Relaxed structures from a DFT study of F on S's site in free-standing monolayer 1T-ZrS2

They can include metastable forms and reference structures, such as a clean host or a free molecule. Learned potentials proposed many of the starting structures, and made any amorphous part.

A slab (FS71Zr36, net moment 1 μB), relaxed in rev-vdW-DF2:
108
Lattice="21.9866 0 0 -10.9933 19.041 0 0 0 19" pbc="T T F"
S 1.869 1.035 7.917
S 20.117 1.035 7.913
S 0 4.276 7.916
S 3.704 4.255 8.006
S 18.283 4.254 8.005
S 10.993 16.879 8.009
S 5.533 1.077 8.062
S 9.169 1.07 8.124
S 12.817 1.07 8.122
S 16.452 1.077 8.062
S 7.333 4.243 8.129
S 10.993 4.244 8.14
S 14.654 4.243 8.129
S -1.866 7.426 8.067
S 1.866 7.425 8.065
S 5.508 7.402 8.13
S 16.479 7.402 8.127
S -3.678 10.578 8.122
S 0 10.584 8.099
S 3.678 10.578 8.122
S 7.34 10.572 8.139
S 14.646 10.572 8.139
S -5.504 13.74 8.124
S 5.504 13.74 8.121
S 9.17 13.744 8.131
S 12.817 13.744 8.129
S -1.834 13.75 8.119
S 1.834 13.75 8.121
S -7.328 16.884 8.065
S -3.659 16.922 8.099
S 0 16.927 8.121
S 3.658 16.921 8.098
S 7.329 16.883 8.063
S 9.165 7.407 8.165
S 12.821 7.407 8.166
S 10.994 10.574 8.166
Zr 1.893 3.208 9.288
Zr 20.094 3.207 9.291
Zr 10.994 18.972 9.295
Zr 3.665 0.001 9.428
Zr 18.322 0 9.424
Zr 0.001 6.345 9.432
Zr 10.994 -0.001 9.574
Zr 5.521 3.161 9.563
Zr 9.169 3.176 9.588
Zr 12.818 3.175 9.589
Zr 16.465 3.163 9.561
Zr 7.329 6.347 9.607
Zr 14.657 6.348 9.606
Zr -3.667 6.373 9.562
Zr 3.667 6.373 9.564
Zr 10.993 6.351 9.626
Zr -5.502 9.526 9.586
Zr -1.826 9.525 9.553
Zr 1.826 9.526 9.552
Zr 5.502 9.526 9.587
Zr 9.164 9.518 9.624
Zr 12.822 9.519 9.624
Zr -3.664 12.694 9.573
Zr 0 12.697 9.572
Zr 3.664 12.694 9.572
Zr 7.327 12.686 9.588
Zr 10.993 12.693 9.607
Zr 14.66 12.687 9.587
Zr -9.139 15.853 9.565
Zr -5.488 15.87 9.552
Zr -1.829 15.865 9.572
Zr 1.829 15.865 9.572
Zr 5.488 15.87 9.551
Zr 9.14 15.853 9.566
Zr -3.661 19.032 9.552
Zr 3.662 19.032 9.55
F -0.002 2.118 10.164
S 3.551 2.13 10.884
S 18.436 2.128 10.882
S -1.788 5.181 10.886
S 1.788 5.181 10.885
S -9.229 18.076 10.888
S 9.227 18.076 10.885
S 7.3 2.108 11.028
S 10.994 2.11 11.041
S 14.688 2.108 11.027
S 5.464 5.27 11.019
S 16.523 5.269 11.015
S -3.644 8.44 11.028
S 0 8.406 10.967
S 3.644 8.44 11.028
S -5.492 11.638 11.04
S -1.831 11.624 11.019
S 1.831 11.624 11.021
S 5.492 11.638 11.038
S -7.337 14.838 11.029
S -3.674 14.817 11.02
S 0 14.809 11.033
S 3.674 14.817 11.019
S 7.337 14.838 11.028
S 10.993 14.847 11.019
S -5.545 18.012 10.964
S -1.844 17.987 11.022
S 1.844 17.987 11.019
S 5.546 18.012 10.963
S 9.151 5.277 11.059
S 12.836 5.278 11.06
S 7.313 8.46 11.059
S 10.994 8.463 11.087
S 14.673 8.459 11.058
S 9.156 11.651 11.06
S 12.831 11.65 11.058
